Relaxed structures from a DFT study of an adlayer of CH3C on Si-terminated ZrSi2(021) (axes c < a < b)

They can include metastable forms and reference structures, such as a clean host or a free molecule. Learned potentials proposed many of the starting structures, and made any amorphous part.

A slab (C8H12Si36Zr18), relaxed in rev-vdW-DF2 with the first 30 atoms held:
74
Lattice="9.9472 0 0 -3.7619 9.2084 0 0 0 25" pbc="T T F"
Si 2.498 0.55 6
Si 4.559 3.619 6
Si 6.621 6.689 6
Si 7.399 1.712 6.352
Si -0.487 4.781 6.352
Si 1.575 7.851 6.352
Zr 9.669 0.187 7.045
Zr 1.783 3.256 7.045
Zr 3.845 6.326 7.045
Zr 4.782 1.242 7.301
Zr 6.844 4.311 7.301
Zr -1.041 7.381 7.301
Si -0.833 2.787 7.994
Si 1.229 5.856 7.994
Si 3.291 8.926 7.994
Si 2.007 0.879 8.345
Si 4.068 3.949 8.345
Si 6.13 7.018 8.345
Si 5.917 2.707 9.291
Si -1.969 5.777 9.291
Si 0.093 8.846 9.291
Si 8.756 0.8 9.642
Si 0.871 3.869 9.642
Si 2.932 6.939 9.642
Zr 3.141 2.345 10.335
Zr 5.202 5.414 10.335
Zr -2.683 8.484 10.335
Zr 6.14 0.33 10.591
Zr 8.202 3.4 10.591
Zr 0.316 6.469 10.591
Si 0.514 1.891 11.285
Si 2.575 4.948 11.316
Si 4.639 8.011 11.32
Si 5.401 3.043 11.638
Si -0.407 9.193 11.621
Si -2.494 6.13 11.651
Si 7.226 1.826 12.617
Si -0.666 4.924 12.605
Si 1.401 7.947 12.596
Si 4.331 5.989 12.949
Si 2.263 2.931 12.956
Si -3.599 9.124 13.012
Zr 4.52 1.416 13.614
Zr 6.548 4.473 13.638
Zr -1.325 7.622 13.597
Zr 3.654 8.571 13.942
Zr -0.378 2.604 13.968
Zr 1.656 5.556 14.014
Si 1.78 1.036 14.508
Si 3.906 4.016 14.516
Si 5.978 7.144 14.488
Si -1.049 5.247 14.933
Si 6.916 2.011 14.97
Si 1.045 8.163 15.013
C 5.328 3.068 15.333
C 7.344 6.215 15.379
C 0.323 4.248 15.516
C 2.525 7.186 15.471
C 5.215 3.113 16.882
H 1.664 3.288 16.913
C 0.725 3.869 16.925
H 3.938 6.316 16.854
C 7.265 6.29 16.925
C 3.053 6.977 16.875
H 4.554 3.928 17.221
H 4.798 2.171 17.274
H 6.291 5.935 17.294
H -2.546 7.325 17.276
H -0.031 3.241 17.431
H 6.196 3.269 17.362
H -1.905 5.675 17.415
H 3.37 7.919 17.359
H 2.312 6.503 17.544
H 0.894 4.751 17.57

A slab (C8H12Si36Zr18), relaxed in rev-vdW-DF2 with the first 30 atoms held:
74
Lattice="9.9472 0 0 -3.7619 9.2084 0 0 0 25" pbc="T T F"
Si 2.498 0.55 6
Si 4.559 3.619 6
Si 6.621 6.689 6
Si 7.399 1.712 6.352
Si -0.487 4.781 6.352
Si 1.575 7.851 6.352
Zr 9.669 0.187 7.045
Zr 1.783 3.256 7.045
Zr 3.845 6.326 7.045
Zr 4.782 1.242 7.301
Zr 6.844 4.311 7.301
Zr -1.041 7.381 7.301
Si -0.833 2.787 7.994
Si 1.229 5.856 7.994
Si 3.291 8.926 7.994
Si 2.007 0.879 8.345
Si 4.068 3.949 8.345
Si 6.13 7.018 8.345
Si 5.917 2.707 9.291
Si -1.969 5.777 9.291
Si 0.093 8.846 9.291
Si 8.756 0.8 9.642
Si 0.871 3.869 9.642
Si 2.932 6.939 9.642
Zr 3.141 2.345 10.335
Zr 5.202 5.414 10.335
Zr -2.683 8.484 10.335
Zr 6.14 0.33 10.591
Zr 8.202 3.4 10.591
Zr 0.316 6.469 10.591
Si 0.517 1.881 11.322
Si 2.568 4.957 11.296
Si 4.639 8.018 11.322
Si 5.421 3.04 11.597
Si -2.493 6.112 11.642
Si -0.415 9.205 11.642
Si 7.236 1.821 12.601
Si -0.662 4.912 12.61
Si 1.388 7.964 12.61
Si 2.269 2.943 12.96
Si 4.319 5.995 12.96
Si -3.595 9.096 13.022
Zr 4.527 1.471 13.586
Zr 6.536 4.461 13.586
Zr -1.346 7.585 13.605
Zr -0.384 2.578 13.979
Zr 1.644 5.577 14.046
Zr 3.654 8.589 13.979
Si 1.863 1.02 14.509
Si 3.872 4.081 14.491
Si 5.945 7.099 14.508
Si 6.998 1.981 14.941
Si -1.078 5.183 14.931
Si 0.981 8.247 14.931
C 3.258 0.107 15.379
C 7.313 6.147 15.378
C 0.32 4.209 15.513
C 2.41 7.319 15.512
C 3.165 0.158 16.926
H 1.685 3.284 16.911
C 0.741 3.857 16.926
C 7.226 6.209 16.925
H 3.786 6.406 16.907
C 2.9 7.064 16.924
H 2.124 0.063 17.272
H 3.558 1.115 17.306
H 6.447 5.524 17.296
H 6.977 7.222 17.276
H -0.009 3.236 17.449
H -1.772 5.92 17.412
H 3.195 7.994 17.444
H -0.019 8.558 17.409
H 0.918 4.746 17.558
H 2.145 6.566 17.559

A slab (C8H12Si36Zr18), relaxed in rev-vdW-DF2 with the first 30 atoms held:
74
Lattice="9.9472 0 0 -3.7619 9.2084 0 0 0 25" pbc="T T F"
Si 2.498 0.55 6
Si 4.559 3.619 6
Si 6.621 6.689 6
Si 7.399 1.712 6.352
Si -0.487 4.781 6.352
Si 1.575 7.851 6.352
Zr 9.669 0.187 7.045
Zr 1.783 3.256 7.045
Zr 3.845 6.326 7.045
Zr 4.782 1.242 7.301
Zr 6.844 4.311 7.301
Zr -1.041 7.381 7.301
Si -0.833 2.787 7.994
Si 1.229 5.856 7.994
Si 3.291 8.926 7.994
Si 2.007 0.879 8.345
Si 4.068 3.949 8.345
Si 6.13 7.018 8.345
Si 5.917 2.707 9.291
Si -1.969 5.777 9.291
Si 0.093 8.846 9.291
Si 8.756 0.8 9.642
Si 0.871 3.869 9.642
Si 2.932 6.939 9.642
Zr 3.141 2.345 10.335
Zr 5.202 5.414 10.335
Zr -2.683 8.484 10.335
Zr 6.14 0.33 10.591
Zr 8.202 3.4 10.591
Zr 0.316 6.469 10.591
Si 0.52 1.871 11.267
Si 2.586 4.961 11.301
Si 4.626 8.018 11.296
Si 5.428 3.079 11.643
Si 7.445 6.094 11.623
Si -0.446 9.197 11.656
Si 7.227 1.826 12.621
Si -0.644 4.899 12.587
Si 1.383 7.982 12.59
Si 2.266 2.966 12.969
Si 4.355 6.03 12.978
Si -3.599 9.063 12.996
Zr 4.529 1.49 13.629
Zr -1.376 7.521 13.582
Zr 6.602 4.499 13.723
Zr -0.359 2.492 13.887
Zr 1.694 5.668 13.928
Zr 3.636 8.607 13.966
Si 1.831 0.971 14.492
Si 3.856 4.131 14.518
Si 5.914 7.182 14.554
Si 0.941 8.247 14.906
Si 6.935 2.069 15.011
Si -0.83 5.068 14.962
C 5.183 3.071 15.308
C 3.187 0.032 15.38
C 8.181 3.489 15.5
C 2.359 7.312 15.488
C 5.021 3.078 16.85
C 3.067 0.06 16.925
H 3.731 6.418 16.9
C 2.821 7.042 16.906
C 8.253 3.486 17.049
H 3.964 2.95 17.131
H 2.612 0.997 17.282
H 5.579 2.258 17.335
H 5.365 4.024 17.299
H -1.329 8.438 17.276
H -0.682 3.764 17.39
H 0.287 9.171 17.42
H 8.043 2.484 17.465
H 7.545 4.192 17.51
H 2.059 6.506 17.502
H 3.072 7.968 17.456

A slab (C10H15Si36Zr18), relaxed in rev-vdW-DF2 with the first 30 atoms held:
79
Lattice="9.9472 0 0 -3.7619 9.2084 0 0 0 25" pbc="T T F"
Si 2.498 0.55 6
Si 4.559 3.619 6
Si 6.621 6.689 6
Si 7.399 1.712 6.352
Si -0.487 4.781 6.352
Si 1.575 7.851 6.352
Zr 9.669 0.187 7.045
Zr 1.783 3.256 7.045
Zr 3.845 6.326 7.045
Zr 4.782 1.242 7.301
Zr 6.844 4.311 7.301
Zr -1.041 7.381 7.301
Si -0.833 2.787 7.994
Si 1.229 5.856 7.994
Si 3.291 8.926 7.994
Si 2.007 0.879 8.345
Si 4.068 3.949 8.345
Si 6.13 7.018 8.345
Si 5.917 2.707 9.291
Si -1.969 5.777 9.291
Si 0.093 8.846 9.291
Si 8.756 0.8 9.642
Si 0.871 3.869 9.642
Si 2.932 6.939 9.642
Zr 3.141 2.345 10.335
Zr 5.202 5.414 10.335
Zr -2.683 8.484 10.335
Zr 6.14 0.33 10.591
Zr 8.202 3.4 10.591
Zr 0.316 6.469 10.591
Si 0.519 1.883 11.326
Si 2.573 4.95 11.321
Si 4.638 8.014 11.326
Si 5.412 3.046 11.617
Si -2.491 6.118 11.629
Si -0.42 9.2 11.63
Si 7.229 1.825 12.605
Si -0.661 4.917 12.601
Si 1.384 7.959 12.598
Si 2.277 2.94 12.957
Si 4.318 5.984 12.953
Si -3.61 9.106 13.014
Zr 4.517 1.454 13.623
Zr 6.545 4.474 13.621
Zr -1.356 7.591 13.6
Zr -0.388 2.595 13.963
Zr 1.638 5.578 14.043
Zr 3.635 8.584 13.962
Si 1.835 1.005 14.522
Si 3.908 4.05 14.548
Si 5.942 7.119 14.508
Si -1.063 5.199 14.937
Si 0.966 8.211 14.932
Si 6.928 2.027 14.96
C 5.351 3.107 15.33
C 3.255 0.107 15.368
C 7.337 6.2 15.367
C 0.34 4.237 15.524
C 2.4 7.296 15.52
C 3.188 0.171 16.914
C 5.293 3.16 16.882
H 1.688 3.283 16.915
C 0.741 3.852 16.933
C 7.249 6.288 16.911
H 3.806 6.422 16.907
C 2.91 7.067 16.928
H 4.575 3.915 17.242
H -2.938 7.31 17.241
H 2.943 1.187 17.262
H 4.989 2.191 17.306
H 6.276 3.41 17.316
H 6.46 5.628 17.301
H -1.344 8.702 17.312
H -0.008 3.213 17.435
H -1.753 5.997 17.406
H 3.205 8.004 17.436
H 0.384 9.094 17.387
H 0.908 4.728 17.586
H 2.168 6.568 17.578

A slab (C10H15Si36Zr18), relaxed in rev-vdW-DF2 with the first 30 atoms held:
79
Lattice="9.9472 0 0 -3.7619 9.2084 0 0 0 25" pbc="T T F"
Si 2.498 0.55 6
Si 4.559 3.619 6
Si 6.621 6.689 6
Si 7.399 1.712 6.352
Si -0.487 4.781 6.352
Si 1.575 7.851 6.352
Zr 9.669 0.187 7.045
Zr 1.783 3.256 7.045
Zr 3.845 6.326 7.045
Zr 4.782 1.242 7.301
Zr 6.844 4.311 7.301
Zr -1.041 7.381 7.301
Si -0.833 2.787 7.994
Si 1.229 5.856 7.994
Si 3.291 8.926 7.994
Si 2.007 0.879 8.345
Si 4.068 3.949 8.345
Si 6.13 7.018 8.345
Si 5.917 2.707 9.291
Si -1.969 5.777 9.291
Si 0.093 8.846 9.291
Si 8.756 0.8 9.642
Si 0.871 3.869 9.642
Si 2.932 6.939 9.642
Zr 3.141 2.345 10.335
Zr 5.202 5.414 10.335
Zr -2.683 8.484 10.335
Zr 6.14 0.33 10.591
Zr 8.202 3.4 10.591
Zr 0.316 6.469 10.591
Si 0.514 1.885 11.321
Si 2.577 4.947 11.326
Si 4.644 8.022 11.326
Si 5.395 3.048 11.63
Si -2.482 6.131 11.629
Si -0.412 9.186 11.617
Si 7.226 1.847 12.598
Si -0.678 4.891 12.601
Si 1.406 7.965 12.606
Si 2.263 2.92 12.956
Si 4.276 6.037 13.014
Si -3.545 9.087 12.953
Zr 4.486 1.408 13.623
Zr 6.531 4.524 13.6
Zr -1.305 7.596 13.621
Zr -0.421 2.513 14.042
Zr 1.575 5.517 13.963
Zr 3.737 8.735 13.963
Si 1.851 0.991 14.546
Si 3.888 4.061 14.523
Si 5.966 7.154 14.508
Si 6.836 2.14 14.931
Si -1.091 5.158 14.936
Si 1.105 8.168 14.96
C 3.268 0.008 15.329
C 5.255 3.084 15.368
C 7.343 6.207 15.367
C 8.224 1.157 15.52
C 0.329 4.221 15.523
C 3.191 0.039 16.88
H 9.567 0.187 16.906
C 8.631 0.773 16.928
C 5.174 3.121 16.915
H 1.721 3.329 16.914
C 0.838 3.993 16.932
C 7.229 6.249 16.912
H 2.201 0.365 17.237
H 6.187 6.115 17.241
H 3.935 0.73 17.305
H 4.136 3.001 17.264
H 5.547 4.074 17.315
H -2.375 7.216 17.309
H -0.376 8.253 17.317
H 7.876 0.145 17.437
H 5.771 2.316 17.383
H 1.151 4.928 17.434
H -2.117 5.461 17.402
H 8.814 1.648 17.577
H 0.09 3.511 17.587

A slab (C10H15Si36Zr18), relaxed in rev-vdW-DF2 with the first 30 atoms held:
79
Lattice="9.9472 0 0 -3.7619 9.2084 0 0 0 25" pbc="T T F"
Si 2.498 0.55 6
Si 4.559 3.619 6
Si 6.621 6.689 6
Si 7.399 1.712 6.352
Si -0.487 4.781 6.352
Si 1.575 7.851 6.352
Zr 9.669 0.187 7.045
Zr 1.783 3.256 7.045
Zr 3.845 6.326 7.045
Zr 4.782 1.242 7.301
Zr 6.844 4.311 7.301
Zr -1.041 7.381 7.301
Si -0.833 2.787 7.994
Si 1.229 5.856 7.994
Si 3.291 8.926 7.994
Si 2.007 0.879 8.345
Si 4.068 3.949 8.345
Si 6.13 7.018 8.345
Si 5.917 2.707 9.291
Si -1.969 5.777 9.291
Si 0.093 8.846 9.291
Si 8.756 0.8 9.642
Si 0.871 3.869 9.642
Si 2.932 6.939 9.642
Zr 3.141 2.345 10.335
Zr 5.202 5.414 10.335
Zr -2.683 8.484 10.335
Zr 6.14 0.33 10.591
Zr 8.202 3.4 10.591
Zr 0.316 6.469 10.591
Si 0.513 1.882 11.287
Si 2.577 4.949 11.326
Si 4.64 8.02 11.326
Si 5.396 3.05 11.638
Si -2.483 6.129 11.638
Si -0.407 9.182 11.611
Si 7.215 1.841 12.603
Si -0.676 4.902 12.603
Si 1.405 7.964 12.59
Si 2.252 2.932 12.968
Si 4.325 6.004 12.972
Si -3.563 9.084 12.968
Zr 4.479 1.413 13.586
Zr 6.533 4.52 13.622
Zr -1.315 7.596 13.586
Zr 1.623 5.57 14.03
Zr 3.704 8.669 14.03
Zr -0.43 2.515 14.059
Si 1.794 1.021 14.497
Si 3.883 4.02 14.503
Si 5.992 7.162 14.503
Si 6.79 2.089 14.921
Si -1.068 5.2 14.921
Si 1.062 8.195 14.994
C 5.275 3.112 15.377
C 7.365 6.225 15.376
C 2.551 7.196 15.434
C 8.212 1.159 15.508
C 0.335 4.24 15.507
H 4.01 6.276 16.727
C 3.063 6.84 16.812
H 9.562 0.19 16.893
C 8.661 0.827 16.915
C 5.198 3.151 16.924
H 1.769 3.4 16.892
C 0.803 3.933 16.914
C 7.301 6.284 16.922
H 4.504 2.383 17.302
H 4.842 4.128 17.287
H 6.285 6.078 17.294
H -2.352 7.281 17.288
H 6.18 2.97 17.397
H -1.972 5.55 17.4
H 2.365 6.207 17.386
H 3.277 7.726 17.435
H 7.891 0.284 17.491
H 8.917 1.722 17.508
H 0.099 3.295 17.474
H 0.946 4.844 17.522

A slab (C12H18Si36Zr18), relaxed in rev-vdW-DF2 with the first 30 atoms held:
84
Lattice="9.9472 0 0 -3.7619 9.2084 0 0 0 25" pbc="T T F"
Si 2.498 0.55 6
Si 4.559 3.619 6
Si 6.621 6.689 6
Si 7.399 1.712 6.352
Si -0.487 4.781 6.352
Si 1.575 7.851 6.352
Zr 9.669 0.187 7.045
Zr 1.783 3.256 7.045
Zr 3.845 6.326 7.045
Zr 4.782 1.242 7.301
Zr 6.844 4.311 7.301
Zr -1.041 7.381 7.301
Si -0.833 2.787 7.994
Si 1.229 5.856 7.994
Si 3.291 8.926 7.994
Si 2.007 0.879 8.345
Si 4.068 3.949 8.345
Si 6.13 7.018 8.345
Si 5.917 2.707 9.291
Si -1.969 5.777 9.291
Si 0.093 8.846 9.291
Si 8.756 0.8 9.642
Si 0.871 3.869 9.642
Si 2.932 6.939 9.642
Zr 3.141 2.345 10.335
Zr 5.202 5.414 10.335
Zr -2.683 8.484 10.335
Zr 6.14 0.33 10.591
Zr 8.202 3.4 10.591
Zr 0.316 6.469 10.591
Si 0.518 1.881 11.331
Si 2.58 4.95 11.331
Si 4.641 8.02 11.331
Si 5.403 3.053 11.621
Si -2.482 6.122 11.621
Si -0.421 9.192 11.621
Si 7.215 1.836 12.592
Si -0.67 4.905 12.592
Si 1.391 7.975 12.593
Si 2.258 2.941 12.969
Si 4.32 6.01 12.969
Si -3.565 9.079 12.969
Zr 4.479 1.449 13.609
Zr 6.541 4.519 13.609
Zr -1.344 7.588 13.609
Zr -0.444 2.529 14.046
Zr 1.618 5.598 14.047
Zr 3.68 8.668 14.047
Si 1.837 1 14.527
Si 3.9 4.07 14.528
Si 5.962 7.139 14.528
Si 6.826 2.109 14.917
Si -1.059 5.178 14.917
Si 1.002 8.248 14.918
C 3.214 0.033 15.364
C 5.276 3.102 15.364
C 7.338 6.171 15.364
C 8.231 1.14 15.502
C 0.346 4.209 15.501
C 2.408 7.279 15.502
H 9.566 0.108 16.85
H 1.681 3.177 16.85
H 3.744 6.248 16.849
C 3.136 0.056 16.911
C 8.732 0.832 16.897
C 5.2 3.123 16.911
C 0.847 3.901 16.896
C 7.262 6.191 16.911
C 2.909 6.97 16.896
H 2.091 0.047 17.261
H 3.611 0.958 17.324
H 4.155 3.143 17.262
H 5.701 4.009 17.327
H 6.218 6.206 17.263
H -2.187 7.079 17.327
H 9.105 1.719 17.434
H 5.679 2.235 17.365
H 1.22 4.788 17.433
H 7.745 5.305 17.364
H 3.28 7.858 17.434
H -0.122 8.393 17.368
H 7.957 0.38 17.54
H 0.072 3.449 17.54
H 2.134 6.517 17.54

A slab (C14H21Si36Zr18), relaxed in rev-vdW-DF2 with the first 30 atoms held:
89
Lattice="9.9472 0 0 -3.7619 9.2084 0 0 0 25" pbc="T T F"
Si 2.498 0.55 6
Si 4.559 3.619 6
Si 6.621 6.689 6
Si 7.399 1.712 6.352
Si -0.487 4.781 6.352
Si 1.575 7.851 6.352
Zr 9.669 0.187 7.045
Zr 1.783 3.256 7.045
Zr 3.845 6.326 7.045
Zr 4.782 1.242 7.301
Zr 6.844 4.311 7.301
Zr -1.041 7.381 7.301
Si -0.833 2.787 7.994
Si 1.229 5.856 7.994
Si 3.291 8.926 7.994
Si 2.007 0.879 8.345
Si 4.068 3.949 8.345
Si 6.13 7.018 8.345
Si 5.917 2.707 9.291
Si -1.969 5.777 9.291
Si 0.093 8.846 9.291
Si 8.756 0.8 9.642
Si 0.871 3.869 9.642
Si 2.932 6.939 9.642
Zr 3.141 2.345 10.335
Zr 5.202 5.414 10.335
Zr -2.683 8.484 10.335
Zr 6.14 0.33 10.591
Zr 8.202 3.4 10.591
Zr 0.316 6.469 10.591
Si 0.527 1.921 11.277
Si 2.6 4.992 11.293
Si 4.651 8.023 11.327
Si 5.466 3.011 11.57
Si -2.48 6.113 11.661
Si -0.454 9.17 11.672
Si 7.341 1.719 12.554
Si 1.363 7.973 12.614
Si -0.673 4.96 12.685
Si 4.293 5.976 12.846
Si 2.27 2.986 12.908
Si -3.624 9.084 13.096
Zr 4.526 1.463 13.523
Zr 6.622 4.303 13.543
Zr -1.497 7.529 13.836
Zr -0.306 2.575 13.925
Zr 1.645 5.609 13.998
Zr 3.677 8.498 14.02
Si 1.93 1.092 14.403
Si 4.094 4.163 14.433
C 5.862 8.057 14.72
Si 6.821 1.917 14.862
Si 0.871 8.246 14.916
Si -1.052 4.961 15.313
Si 6.304 6.335 15.254
C 3.33 0.332 15.38
C 7.915 3.255 15.486
C 0.658 4.354 15.518
C 2.335 7.409 15.542
C 5.151 4.968 15.717
C 5.54 8.899 15.947
H 8.218 0.06 15.98
H -0.069 0.638 16.019
C -1.95 6.375 16.033
H 2.356 3.647 16.676
C 1.277 3.843 16.809
C 3.397 0.695 16.878
H 5.645 8.344 16.896
H 3.754 1.73 16.989
C 8.094 3.066 17.022
C 2.723 7.228 16.993
H 5.237 3.257 17.087
C 5.244 4.361 17.098
H 3.709 6.741 17.079
H 8.896 2.343 17.234
H 0.843 2.901 17.19
H 4.09 0.049 17.442
H 2.417 0.637 17.376
C -1.567 6.939 17.392
H 7.182 2.672 17.494
H 2.009 6.593 17.548
H -0.475 7.058 17.504
H 2.783 8.189 17.541
H -1.591 3.993 17.562
H 1.188 4.577 17.632
H -2.021 7.923 17.581
H 4.364 4.674 17.689
H 6.134 4.697 17.652
H -1.901 6.276 18.213

A slab (C14H21Si36Zr18), relaxed in rev-vdW-DF2 with the first 30 atoms held:
89
Lattice="9.9472 0 0 -3.7619 9.2084 0 0 0 25" pbc="T T F"
Si 2.498 0.55 6
Si 4.559 3.619 6
Si 6.621 6.689 6
Si 7.399 1.712 6.352
Si -0.487 4.781 6.352
Si 1.575 7.851 6.352
Zr 9.669 0.187 7.045
Zr 1.783 3.256 7.045
Zr 3.845 6.326 7.045
Zr 4.782 1.242 7.301
Zr 6.844 4.311 7.301
Zr -1.041 7.381 7.301
Si -0.833 2.787 7.994
Si 1.229 5.856 7.994
Si 3.291 8.926 7.994
Si 2.007 0.879 8.345
Si 4.068 3.949 8.345
Si 6.13 7.018 8.345
Si 5.917 2.707 9.291
Si -1.969 5.777 9.291
Si 0.093 8.846 9.291
Si 8.756 0.8 9.642
Si 0.871 3.869 9.642
Si 2.932 6.939 9.642
Zr 3.141 2.345 10.335
Zr 5.202 5.414 10.335
Zr -2.683 8.484 10.335
Zr 6.14 0.33 10.591
Zr 8.202 3.4 10.591
Zr 0.316 6.469 10.591
Si 0.507 1.889 11.323
Si 2.577 4.944 11.31
Si 4.644 8.021 11.31
Si 5.409 3.047 11.616
Si -2.477 6.121 11.618
Si -0.394 9.173 11.614
Si 7.236 1.827 12.585
Si -0.66 4.892 12.592
Si 1.429 7.948 12.561
Si 4.321 6.001 12.942
Si 2.229 2.911 12.984
Si -3.553 9.117 12.982
Zr 4.495 1.425 13.594
Zr 6.542 4.514 13.586
Zr -1.32 7.578 13.597
Zr 1.637 5.561 14.005
Zr 3.715 8.654 14.005
Zr -0.437 2.522 14.224
Si 3.897 4.062 14.487
Si 5.956 7.139 14.466
Si 1.956 0.914 14.619
Si 6.802 2.147 14.887
Si -1.123 5.177 14.899
Si 1.096 8.16 14.873
C 7.328 6.234 15.347
C 5.247 3.108 15.351
C -0.357 9.185 15.379
C 2.499 7.234 15.48
C 7.995 1.021 15.633
C 0.37 4.486 15.635
C 0.77 1.711 15.798
C 3.044 6.859 16.849
C 5.178 3.13 16.898
H 3.176 5.769 16.94
C 7.209 6.317 16.887
C -0.229 9.165 16.924
H 4.029 7.311 17.036
C 7.979 0.745 17.119
C 0.634 4.613 17.118
H 6.238 5.93 17.233
H -2.673 7.361 17.232
H 0.729 8.717 17.248
H 3.512 0.966 17.349
C 0.917 1.609 17.271
H 5.495 2.171 17.34
H 4.153 3.329 17.252
H 5.826 3.912 17.322
H 8.762 0.032 17.419
H 7.019 0.282 17.407
H 1.619 4.208 17.402
H -1.95 5.749 17.413
H 0.645 5.677 17.411
H -1.022 8.571 17.399
H 0.954 0.558 17.609
H 1.863 2.066 17.613
H 8.092 1.647 17.747
H 2.39 7.166 17.685
H 0.107 2.102 17.819
H -0.121 4.12 17.755

A slab (C14H21Si36Zr18), relaxed in rev-vdW-DF2 with the first 30 atoms held:
89
Lattice="9.9472 0 0 -3.7619 9.2084 0 0 0 25" pbc="T T F"
Si 2.498 0.55 6
Si 4.559 3.619 6
Si 6.621 6.689 6
Si 7.399 1.712 6.352
Si -0.487 4.781 6.352
Si 1.575 7.851 6.352
Zr 9.669 0.187 7.045
Zr 1.783 3.256 7.045
Zr 3.845 6.326 7.045
Zr 4.782 1.242 7.301
Zr 6.844 4.311 7.301
Zr -1.041 7.381 7.301
Si -0.833 2.787 7.994
Si 1.229 5.856 7.994
Si 3.291 8.926 7.994
Si 2.007 0.879 8.345
Si 4.068 3.949 8.345
Si 6.13 7.018 8.345
Si 5.917 2.707 9.291
Si -1.969 5.777 9.291
Si 0.093 8.846 9.291
Si 8.756 0.8 9.642
Si 0.871 3.869 9.642
Si 2.932 6.939 9.642
Zr 3.141 2.345 10.335
Zr 5.202 5.414 10.335
Zr -2.683 8.484 10.335
Zr 6.14 0.33 10.591
Zr 8.202 3.4 10.591
Zr 0.316 6.469 10.591
Si 0.554 1.953 11.314
Si 2.576 4.951 11.274
Si 4.661 8.007 11.349
Si 5.46 3.03 11.632
Si 7.457 6.085 11.643
Si -0.439 9.2 11.693
Si 7.348 1.754 12.555
Si -0.623 4.914 12.595
Si 1.391 7.968 12.587
Si 2.276 2.964 12.842
Si 4.258 5.942 12.846
Si 0.101 0.011 12.938
Zr 4.606 1.468 13.641
Zr 6.696 4.354 13.645
Zr -1.481 7.539 13.685
Zr 1.672 5.617 13.915
Zr -0.24 2.637 13.98
Zr 3.676 8.522 13.982
Si 5.781 6.601 14.528
C 6.112 8.375 14.632
Si 7.026 1.905 14.883
Si 0.908 8.233 14.867
Si 2.264 1.706 15.011
Si 4.023 4.356 15.004
Si -0.961 5.133 15.063
C -0.718 9.095 15.308
C 7.925 3.45 15.48
C 0.677 4.35 15.539
C 2.334 7.309 15.493
C 3.734 2.667 15.654
C 5.358 5.36 15.778
C 5.85 8.993 15.996
H 0.174 0.76 16.131
H 4.767 9.2 16.176
H 6.163 8.327 16.816
C -0.96 8.802 16.83
H -1.714 8.006 16.941
C 4.394 2.296 16.973
C 8.115 3.285 17.003
C 1.093 4.19 16.992
C 2.677 7.245 16.97
H 4.634 1.225 17.052
H 5.345 2.83 17.091
H 2.188 4.264 17.09
H 8.867 2.515 17.238
C 5.881 5.479 17.193
H 6.956 5.733 17.21
H 3.483 6.521 17.155
H 2.433 0.468 17.395
H 0.812 3.218 17.437
H 3.005 8.22 17.386
H -0.056 8.449 17.358
H 7.181 2.961 17.485
H -1.515 4.207 17.514
H 0.665 4.971 17.646
H 1.818 6.921 17.584
H 5.368 6.3 17.725
H 3.761 2.559 17.844
H 5.741 4.582 17.811

A slab (C16H24Si36Zr18), relaxed in rev-vdW-DF2 with the first 30 atoms held:
94
Lattice="9.9472 0 0 -3.7619 9.2084 0 0 0 25" pbc="T T F"
Si 2.498 0.55 6
Si 4.559 3.619 6
Si 6.621 6.689 6
Si 7.399 1.712 6.352
Si -0.487 4.781 6.352
Si 1.575 7.851 6.352
Zr 9.669 0.187 7.045
Zr 1.783 3.256 7.045
Zr 3.845 6.326 7.045
Zr 4.782 1.242 7.301
Zr 6.844 4.311 7.301
Zr -1.041 7.381 7.301
Si -0.833 2.787 7.994
Si 1.229 5.856 7.994
Si 3.291 8.926 7.994
Si 2.007 0.879 8.345
Si 4.068 3.949 8.345
Si 6.13 7.018 8.345
Si 5.917 2.707 9.291
Si -1.969 5.777 9.291
Si 0.093 8.846 9.291
Si 8.756 0.8 9.642
Si 0.871 3.869 9.642
Si 2.932 6.939 9.642
Zr 3.141 2.345 10.335
Zr 5.202 5.414 10.335
Zr -2.683 8.484 10.335
Zr 6.14 0.33 10.591
Zr 8.202 3.4 10.591
Zr 0.316 6.469 10.591
Si 0.543 1.915 11.261
Si 2.613 4.997 11.265
Si 4.64 8.031 11.315
Si 5.453 3.008 11.587
Si -2.495 6.136 11.663
Si -0.465 9.198 11.695
Si 7.386 1.689 12.54
Si -0.695 4.964 12.662
Si 1.325 7.996 12.67
Si 2.278 3.013 12.871
Si 4.276 5.966 12.855
Si -3.638 9.067 13.041
Zr 6.616 4.343 13.517
Zr 4.546 1.485 13.619
Zr -1.468 7.554 13.828
Zr -0.26 2.594 13.882
Zr 1.635 5.598 13.947
Zr 3.701 8.496 14.033
Si 1.913 1.066 14.245
Si 4.099 4.194 14.484
C 5.901 8.062 14.679
Si 6.958 2.02 14.789
Si 1.011 8.424 15.066
Si 6.364 6.359 15.239
C 3.11 0.179 15.345
Si -1.021 4.948 15.29
C 6.002 0.69 15.527
C 8.014 3.253 15.548
C 0.677 4.288 15.459
C 2.152 7.098 15.559
C 5.214 5.005 15.718
H -0.027 0.688 15.925
C 5.636 8.915 15.926
C -1.884 6.38 16.015
H 4.548 9.175 16.062
H 2.364 3.573 16.616
C 1.285 3.775 16.75
C 2.934 0.617 16.817
C 2.67 6.797 16.945
H 5.893 8.387 16.863
H 3.352 1.623 16.977
H 3.103 5.792 16.972
H 1.87 0.672 17.096
C 5.992 0.651 17.069
H 0.848 2.83 17.117
C 8.209 3.087 17.078
H 5.242 3.341 17.144
C 5.356 4.436 17.111
H 8.874 2.235 17.29
H 3.468 7.482 17.292
C -1.516 6.813 17.43
H 7.01 0.611 17.491
H 5.494 1.532 17.496
H -0.428 6.962 17.548
H 1.704 8.987 17.477
H -0.346 9.151 17.536
H 7.27 2.905 17.608
H -1.272 3.964 17.558
H 1.198 4.5 17.581
H 6.308 4.708 17.585
H 1.878 6.826 17.717
H -2.011 7.746 17.733
H 4.563 4.85 17.76
H -1.812 6.05 18.175
